Relaxed structures from a DFT study of gaseous TiFCl; name: chlorofluorotitanium

They can include metastable forms and fragments. An ion may have rearranged or come apart. Learned potentials proposed many of the starting structures.

The neutral form of TiFCl (1 Cl, 1 F and 1 Ti atoms, triplet), relaxed in ωB97X-D3(BJ):
3
pbc="F F F"
Ti -0.154 0.345 -0.172
F -0.824 0.932 1.403
Cl 0.979 -1.277 -1.231

The cation of TiFCl (1 Cl, 1 F and 1 Ti atoms, charge +1, doublet), relaxed in ωB97X-D3(BJ):
3
pbc="F F F"
Ti -0.134 0.471 -0.257
F -0.745 0.754 1.321
Cl 0.879 -1.225 -1.064

The anion of TiFCl (1 Cl, 1 F and 1 Ti atoms, charge -1, doublet), relaxed in ωB97X-D3(BJ):
3
pbc="F F F"
Ti -0.064 0.082 0.114
F -0.887 1.091 1.439
Cl 0.951 -1.172 -1.553
